Relaxed surfaces of SiAl11Ni12 (P-3m1)

Miller indices refer to the conventional cell with roughly a = 8.1 Å, c = 4.9 Å. A slab's termination, or an adsorbate's site, needn't be the most stable one. Unless it was free, the lattice is the bulk crystal's, which may come from another functional.

A (10-11) slab (33 Al, 36 Ni and 3 Si atoms), relaxed in r2SCAN with the first 24 atoms held:
72
Lattice="8.0777 0 0 4.0388 8.568 0 0 0 24.1916" pbc="T T F"
Al 4.039 8.542 11.029
Al 4.039 0.029 11.079
Ni 2.019 1.429 11.067
Ni 6.058 1.429 11.067
Al 8.078 2.828 11.054
Al 4.039 2.883 11.104
Ni 6.126 4.339 11.075
Ni 10.03 4.339 11.075
Al 4.039 5.713 11.067
Si 8.078 5.713 11.067
Ni 6.126 7.087 11.058
Ni 10.03 7.087 11.058
Ni 8.078 1.403 13.049
Ni 8.078 4.327 13.01
Al 2.019 2.857 13.086
Al 6.058 2.857 13.086
Ni 4.039 4.311 13.123
Al 6.044 5.722 13.113
Al 10.111 5.722 13.113
Ni 4.039 7.141 13.086
Ni 8.078 7.141 13.086
Al 6.044 8.56 13.06
Al 10.111 8.56 13.06
Ni 4.039 1.388 13.162
Al 4.039 2.853 6.945
Al 4.039 5.679 6.932
Al 8.078 5.737 6.943
Al 4.039 8.548 6.942
Al 4.039 0.026 6.969
Ni 1.959 1.489 7.13
Ni 6.119 1.489 7.13
Si 8.078 2.866 7.082
Ni 6.123 4.22 7.113
Ni 10.032 4.22 7.113
Ni 6.061 7.144 7.113
Ni 10.095 7.144 7.113
Al 2.029 0 9.032
Al 6.048 0 9.032
Ni 8.078 1.432 9.025
Al 6.041 5.705 9.006
Al 10.115 5.705 9.006
Ni 4.039 7.122 9.037
Ni 4.039 1.459 9.081
Al 2.022 2.865 9.079
Al 6.056 2.865 9.079
Ni 4.039 4.278 9.062
Ni 8.078 4.314 9.089
Ni 8.078 7.1 9.123
Al 8.078 0.003 15.107
Ni 2.069 1.381 15.088
Ni 6.009 1.381 15.088
Al 8.078 2.836 15.076
Al 4.039 2.884 15.121
Ni 6.06 4.283 15.097
Ni 10.095 4.283 15.097
Al 4.039 5.742 15.127
Al 8.078 5.688 15.101
Ni 6.113 7.194 15.098
Ni 10.043 7.194 15.098
Si 8.078 8.564 15.086
Ni 8.078 7.206 16.949
Ni 4.039 1.366 16.957
Ni 8.078 1.431 17.017
Ni 4.039 4.308 17.033
Ni 8.078 4.255 17.002
Ni 4.039 7.15 17.039
Al 2.029 2.848 17.197
Al 6.048 2.848 17.197
Al 6.076 5.722 17.201
Al 10.079 5.722 17.201
Al 2.001 0.004 17.26
Al 6.077 0.004 17.26

A (11-20) slab (33 Al, 36 Ni and 3 Si atoms), relaxed in r2SCAN with the first 24 atoms held:
72
Lattice="4.9472 0 0 0 13.9909 0 0 0 24.1446" pbc="T T F"
Ni 4.161 1.127 11.029
Ni 0.786 12.864 11.029
Al 1.676 1.174 11.11
Al 0 3.498 11.096
Ni 2.474 3.498 11.096
Al 3.271 5.822 11.082
Al 1.676 8.169 11.082
Al 0 10.493 11.096
Ni 2.474 10.493 11.096
Al 3.271 12.817 11.11
Ni 0.786 5.869 11.164
Ni 4.161 8.122 11.164
Al 0 0 13.116
Ni 2.474 0 13.116
Ni 0.87 2.332 13.116
Al 3.344 2.332 13.116
Al 1.676 4.648 13.116
Ni 4.161 4.742 13.116
Si 0 6.995 13.116
Ni 2.474 6.995 13.116
Ni 0.786 9.249 13.116
Al 3.271 9.343 13.116
Al 1.603 11.659 13.116
Ni 4.077 11.659 13.116
Al 1.679 1.178 6.939
Al 3.268 12.813 6.939
Al 4.934 3.482 6.986
Al 3.293 5.831 6.967
Al 1.655 8.16 6.967
Al 0.013 10.509 6.986
Ni 4.159 1.109 7.233
Ni 2.453 3.508 7.161
Ni 0.816 5.822 7.161
Ni 4.132 8.169 7.161
Ni 2.494 10.483 7.161
Ni 0.788 12.882 7.233
Si 0 0 9.086
Ni 2.474 0 9.086
Ni 0.8 2.259 9.089
Al 3.276 2.349 9.071
Al 1.615 4.658 9.088
Ni 4.092 4.669 9.087
Al 0 6.995 9.079
Ni 2.474 6.995 9.082
Ni 0.855 9.322 9.087
Al 3.332 9.333 9.088
Al 1.671 11.642 9.071
Ni 4.147 11.732 9.089
Ni 4.148 1.148 15.149
Al 1.672 1.163 15.125
Ni 2.485 3.486 15.129
Ni 0.79 5.87 15.057
Ni 4.157 8.121 15.057
Ni 2.462 10.505 15.129
Ni 0.799 12.843 15.149
Al 3.276 12.828 15.125
Al 0.016 3.495 15.151
Al 3.271 5.817 15.154
Al 1.676 8.174 15.154
Al 4.931 10.496 15.151
Si 0 0 17.124
Ni 2.474 0 17.079
Ni 0.818 2.229 17.07
Ni 4.104 4.663 17.054
Ni 2.474 6.995 17.056
Ni 0.843 9.328 17.054
Ni 4.129 11.762 17.07
Al 3.3 2.338 17.235
Al 1.622 4.65 17.225
Al 0 6.995 17.242
Al 3.326 9.341 17.225
Al 1.647 11.653 17.235

A (21-30) slab (44 Al, 48 Ni and 4 Si atoms), relaxed in r2SCAN with the first 40 atoms held:
96
Lattice="4.9472 0 0 0 21.3715 0 0 0 25.8933" pbc="T T F"
Ni 4.161 16.741 10.912
Al 1.603 6.106 10.971
Ni 4.077 6.106 10.971
Al 1.676 16.802 10.983
Ni 0.786 14.528 11.338
Ni 0.786 3.74 11.427
Al 3.271 3.832 11.409
Al 3.271 14.497 11.427
Si 0 1.527 11.853
Ni 2.474 1.527 11.853
Al 0 12.212 11.853
Ni 2.474 12.212 11.853
Al 1.676 9.928 12.278
Al 1.676 20.593 12.296
Ni 4.161 20.685 12.278
Ni 4.161 9.897 12.367
Al 3.271 7.622 12.722
Ni 0.87 18.318 12.734
Al 3.344 18.318 12.734
Ni 0.786 7.684 12.793
Al 0 5.343 13.175
Ni 2.474 5.343 13.175
Al 0 16.029 13.175
Ni 2.474 16.029 13.175
Ni 4.161 3.002 13.556
Al 1.676 3.064 13.627
Al 1.603 13.739 13.615
Ni 4.077 13.739 13.615
Ni 0.786 0.789 13.982
Al 3.271 0.758 14.071
Ni 0.786 11.373 14.071
Al 3.271 11.465 14.053
Si 0 9.159 14.497
Ni 2.474 9.159 14.497
Al 0 19.845 14.497
Ni 2.474 19.845 14.497
Al 1.676 6.854 14.94
Ni 4.161 6.946 14.923
Al 1.676 17.56 14.922
Ni 4.161 17.53 15.011
Al 1.681 15.95 7.042
Al 3.264 13.645 7.324
Ni 4.201 15.856 7.314
Ni 0.794 13.725 7.62
Al 4.937 11.401 7.81
Ni 2.467 11.431 7.998
Al 1.636 9.118 8.24
Ni 4.108 9.167 8.427
Al 3.275 6.844 8.674
Al 3.263 17.612 8.674
Ni 0.788 17.339 8.849
Ni 0.798 6.874 8.863
Al 4.926 4.551 9.134
Ni 2.45 4.602 9.309
Si 0.016 15.194 9.278
Ni 2.496 15.218 9.266
Al 1.675 2.287 9.517
Al 1.661 12.931 9.664
Ni 4.126 13.012 9.663
Ni 4.147 2.28 9.824
Al 3.261 21.36 9.967
Ni 0.837 10.666 10.106
Al 3.317 10.671 10.106
Ni 0.78 0.127 10.254
Al 0.005 19.129 10.39
Ni 2.462 8.387 10.538
Al 4.936 8.386 10.532
Ni 2.452 19.084 10.482
Ni 0.886 4.572 15.426
Ni 0.804 15.297 15.379
Al 3.279 15.275 15.371
Al 3.337 4.538 15.496
Ni 2.485 2.22 15.726
Ni 2.469 13.008 15.805
Al 4.939 13.009 15.826
Al 0.013 2.278 15.904
Ni 4.172 10.676 16.183
Ni 4.101 21.342 16.161
Al 1.683 10.739 16.26
Al 1.614 21.357 16.346
Ni 0.787 8.468 16.571
Ni 0.806 18.977 16.635
Al 3.273 8.459 16.65
Al 3.291 19.111 16.783
Ni 2.502 6.241 17.076
Si 0.024 16.79 17.127
Ni 2.481 16.794 17.071
Al 0.025 6.082 17.21
Ni 4.143 14.604 17.485
Al 1.657 14.541 17.658
Ni 0.858 12.232 17.913
Al 3.34 12.296 18.089
Ni 2.49 9.998 18.343
Al 0.015 10.01 18.547
Ni 4.078 7.78 18.666
Al 1.633 7.733 18.821

A (10-10) slab (22 Al, 24 Ni and 2 Si atoms), relaxed in r2SCAN with the first 20 atoms held:
48
Lattice="4.9472 0 0 0 8.0777 0 0 0 27.9869" pbc="T T F"
Al 0 0 11.654
Ni 2.474 0 11.654
Si 0 4.039 11.654
Ni 2.474 4.039 11.654
Al 1.676 2.006 12.828
Ni 4.161 2.087 12.781
Ni 4.161 5.991 12.781
Al 1.676 6.072 12.828
Ni 0.786 4.039 13.908
Ni 0.87 0 13.985
Al 3.344 0 13.985
Al 3.271 4.039 14.001
Al 0 2.019 15.151
Ni 2.474 2.019 15.151
Al 0 6.058 15.151
Ni 2.474 6.058 15.151
Al 1.676 0 16.301
Al 1.603 4.039 16.317
Ni 4.077 4.039 16.317
Ni 4.161 0 16.395
Al 3.332 4.039 7.072
Ni 0.887 4.039 7.241
Al 4.922 1.986 8.074
Al 4.922 6.091 8.074
Ni 2.449 2.093 8.258
Ni 2.449 5.985 8.258
Al 1.606 0 9.208
Ni 4.06 0 9.28
Al 1.664 4.039 9.393
Ni 4.155 4.039 9.469
Ni 0.767 2.045 10.511
Al 3.263 1.984 10.481
Ni 0.767 6.032 10.511
Al 3.263 6.094 10.481
Ni 0.822 1.997 17.524
Al 3.281 2.052 17.476
Al 3.281 6.025 17.476
Ni 0.822 6.081 17.524
Si 0.01 0 18.55
Ni 2.46 0 18.581
Ni 2.501 4.039 18.695
Al 0 4.039 18.795
Ni 4.168 1.87 19.668
Ni 4.168 6.207 19.668
Al 1.694 2.078 19.93
Al 1.694 5.999 19.93
Ni 0.745 0 20.648
Al 3.259 0 20.949
